Relaxed structures from a DFT study of the reaction Ge-H* + Hf(NMe2)4 → Ge-Hf(NMe2)3* + HNMe2 (ligand exchange on a hydrogen-ended surface) on Ge(111), with one H on each top Ge atom

They can include metastable forms and reference structures, such as a clean host or a free molecule. Learned potentials proposed many of the starting structures, and made any amorphous part.

A slab (C6Ge54H35HfN3), relaxed in r2SCAN+rVV10 with the first 27 atoms held:
99
Lattice="11.9997 0 0 -5.9999 10.3921 0 0 0 30" pbc="T T F"
H 0 0 6
H 4 0 6
H 8 0 6
H -2 3.464 6
H 2 3.464 6
H 6 3.464 6
H -4 6.928 6
H 0 6.928 6
H 4 6.928 6
Ge 0 0 7.541
Ge 4 0 7.541
Ge 8 0 7.541
Ge -2 3.464 7.541
Ge 2 3.464 7.541
Ge 6 3.464 7.541
Ge -4 6.928 7.541
Ge 0 6.928 7.541
Ge 4 6.928 7.541
Ge 0 2.309 8.358
Ge 4 2.309 8.358
Ge 8 2.309 8.358
Ge -2 5.773 8.358
Ge 2 5.773 8.358
Ge 6 5.773 8.358
Ge -4 9.237 8.358
Ge 0 9.237 8.358
Ge 4 9.237 8.358
Ge -0.001 2.308 10.787
Ge 4.004 2.308 10.787
Ge 7.999 2.321 10.798
Ge -2.008 5.775 10.8
Ge 2.001 5.775 10.788
Ge 6.008 5.779 10.799
Ge -3.994 9.228 10.799
Ge -0.008 9.228 10.798
Ge 4.014 9.233 10.798
Ge 6.005 1.148 11.595
Ge 2.004 1.153 11.588
Ge 9.997 1.154 11.596
Ge 0.002 4.618 11.592
Ge 4.004 4.618 11.589
Ge 7.998 4.626 11.649
Ge 2.006 8.086 11.597
Ge 6.013 8.08 11.646
Ge -2.002 8.073 11.65
Ge 5.998 1.145 14.028
Ge 2.003 1.158 14.018
Ge 10.001 1.162 14.031
Ge 0.007 4.617 14.023
Ge 4.001 4.615 14.02
Ge 2.014 8.079 14.032
Ge 7.995 4.68 14.109
Ge -2.047 8.043 14.111
Ge 6.064 8.055 14.104
Ge 0.006 0.01 14.802
Ge -1.994 3.473 14.81
Ge 2.006 3.462 14.808
Ge 5.994 3.453 14.805
Ge 0.018 6.921 14.811
Ge 4.016 6.919 14.807
Ge -2.005 10.387 14.807
Ge 2.006 10.39 14.814
Ge -3.996 6.926 15.124
H 0.027 0.12 16.344
H 3.973 0.088 16.348
H 5.89 3.404 16.347
H 3.953 6.853 16.348
H 8.005 -0.001 16.362
H -1.905 3.445 16.351
H 2.011 3.462 16.354
H 0.117 6.85 16.353
H 4.66 8.364 17.745
H 8.444 3.331 17.766
H 7.079 4.432 17.839
H -1.387 7.384 17.818
H 6.302 8.979 17.822
H -1.104 9.116 17.757
Hf 7.994 6.932 17.922
C 7.99 4.125 18.372
C -1.569 8.324 18.358
C 5.573 8.351 18.353
N 8.893 5.251 18.547
N 6.083 7 18.528
N -2.994 8.552 18.535
H 3.115 0.262 18.595
H -1.33 4.124 18.574
H 4.199 6.061 18.572
C -1.871 4.859 19.184
C 5.116 6.14 19.172
C -3.262 9.812 19.191
H 7.681 3.693 19.334
H 5.519 5.137 19.312
H -1.22 5.721 19.333
H -1.04 8.263 19.319
H 5.355 8.836 19.315
H -4.332 9.952 19.339
H -2.058 4.401 20.164
H 4.832 6.534 20.158
H -2.773 9.858 20.174
